Relaxed surfaces of InAlF6 (R-3)

Miller indices refer to the conventional cell with roughly a = 5.1 Å, c = 13.4 Å. A slab's termination, or an adsorbate's site, needn't be the most stable one. Unless it was free, the lattice is the bulk crystal's, which may come from another functional.

A (01-12) slab (3 Al, 18 F and 3 In atoms), relaxed in r2SCAN+rVV10:
24
Lattice="4.9514 0 0 0 5.3357 0 0 0 24.912" pbc="T T F"
F 3.192 2.453 7.23
F 0.965 1.682 8.335
F 1.537 4.181 8.291
Al 2.463 2.646 8.736
In 4.944 0.014 8.945
F 3.879 3.666 9.337
F 3.253 1.084 9.36
F 1.822 2.846 10.468
F 0.748 0.189 10.843
F 4.146 1.906 11.949
F 3.509 4.762 11.922
Al 0 0.37 12.456
In 2.476 3.038 12.456
F 1.442 1.314 12.99
F 0.805 4.17 12.963
F 4.203 0.552 14.069
F 3.129 3.23 14.444
F 1.073 2.41 15.575
F 1.698 4.992 15.552
In 0.007 0.727 15.966
Al 2.488 3.43 16.176
F 3.414 1.896 16.621
F 3.987 4.395 16.577
F 1.759 3.624 17.682

A (10-14) slab (5 Al, 30 F and 5 In atoms), relaxed in r2SCAN+rVV10:
40
Lattice="4.9514 0 0 0 7.2791 0 0 0 27.0947" pbc="T T F"
F 3.615 0.477 6.873
F 0.937 4.152 7.039
In 4.872 0.03 8.265
F 0.622 2.004 8.34
Al 0.04 3.709 8.362
F 4.218 5.338 8.42
F 3.457 3.088 9.048
F 1.643 6.764 9.276
F 0.848 4.027 9.894
F 3.905 0.37 10.082
F 1.783 1.433 10.927
In 2.518 3.366 10.91
F 3.107 5.353 10.918
Al 2.444 7.031 10.901
F 0.97 6.439 11.741
F 4.193 2.762 11.944
F 3.247 0.044 12.505
F 1.488 3.673 12.7
Al 0 3.096 13.547
F 4.289 4.769 13.506
In 0 6.736 13.547
F 0.663 1.424 13.589
F 3.464 2.52 14.395
F 1.704 6.149 14.589
F 0.758 3.431 15.151
F 3.981 7.033 15.354
F 1.844 0.84 16.177
In 2.433 2.827 16.184
F 3.168 4.76 16.168
Al 2.507 6.441 16.194
F 1.046 5.823 17.013
F 4.104 2.166 17.201
F 3.308 6.708 17.818
F 1.494 3.105 18.046
F 0.733 0.855 18.675
Al 4.912 2.484 18.733
F 4.329 4.189 18.755
In 0.08 6.163 18.83
F 4.014 2.041 20.056
F 1.337 5.716 20.221

A (0001) slab (6 Al, 36 F and 6 In atoms), relaxed in r2SCAN+rVV10 with the first 22 atoms held:
48
Lattice="4.9514 0 0 0 8.576 0 0 0 27.8557" pbc="T T F"
F 0.668 1.309 11.675
F 3.275 3.055 11.675
F 1.008 4.212 11.675
F 3.144 5.597 11.675
F 0.799 7.343 11.675
F 3.484 8.5 11.675
Al 0 0 12.721
Al 2.476 4.288 12.721
F 1.467 0.076 13.767
F 4.152 1.233 13.767
F 1.808 2.979 13.767
F 3.943 4.364 13.767
F 1.676 5.521 13.767
F 4.283 7.267 13.767
In 2.476 1.429 14.974
In 0 5.717 14.974
F 0.799 1.626 16.18
F 3.484 2.783 16.18
F 0.668 4.167 16.18
F 3.275 5.914 16.18
F 1.008 7.071 16.18
F 3.144 8.455 16.18
F 2.354 1.158 6.846
F 0.166 5.242 6.941
F 1.414 7.198 8.343
Al 2.516 1.507 8.414
Al 0.321 5.808 8.468
F 4.142 1.711 8.956
F 1.636 2.841 9.033
F 4.092 6.93 9.187
F 4.29 4.43 9.259
F 1.564 5.312 9.63
F 2.025 0.497 9.687
In 2.422 7.104 10.39
In 0.034 2.912 10.477
Al 2.484 7.141 17.167
Al 4.913 2.835 17.311
F 1.672 5.771 17.978
F 4.472 1.383 18.332
F 3.854 7 18.344
F 1.765 8.358 18.295
F 1.361 3.092 18.447
F 3.985 4.014 18.357
In 2.256 4.656 19.523
In 0.145 8.195 19.514
F 1.087 6.429 20.252
F 3.943 0.131 20.958
F 2.997 4.124 21.196

A (01-12) slab (5 Al, 30 F and 5 In atoms), relaxed in r2SCAN+rVV10 with the first 14 atoms held:
40
Lattice="4.9514 0 0 0 5.3357 0 0 0 32.1533" pbc="T T F"
F 0.799 4.162 12.936
F 1.467 1.294 12.952
F 4.283 0.553 14.121
F 3.144 3.227 14.411
F 1.008 2.485 15.58
F 1.676 4.952 15.596
In 0 0.741 16.077
Al 2.476 3.409 16.077
F 3.275 1.865 16.557
F 3.943 4.333 16.573
F 1.808 3.591 17.742
F 0.668 0.929 18.032
F 3.484 0.187 19.201
F 4.152 2.655 19.217
F 3.193 2.469 7.209
F 0.961 1.688 8.31
F 1.528 4.191 8.268
Al 2.457 2.657 8.711
In 4.94 0.026 8.935
F 3.249 1.1 9.342
F 3.864 3.682 9.326
F 1.81 2.853 10.44
F 0.718 0.192 10.838
F 4.15 1.909 11.971
F 3.494 4.78 11.954
In 2.466 3.037 12.422
Al 0 0.372 12.477
Al 0 1.11 19.676
In 2.485 3.781 19.731
F 1.457 2.037 20.199
F 0.801 4.908 20.183
F 4.234 1.289 21.315
F 3.142 3.964 21.713
F 1.703 0.382 22.812
F 1.087 3.135 22.827
In 0.012 1.456 23.219
Al 2.494 4.16 23.443
F 3.99 5.129 23.843
F 3.424 2.626 23.885
F 1.758 4.348 24.944
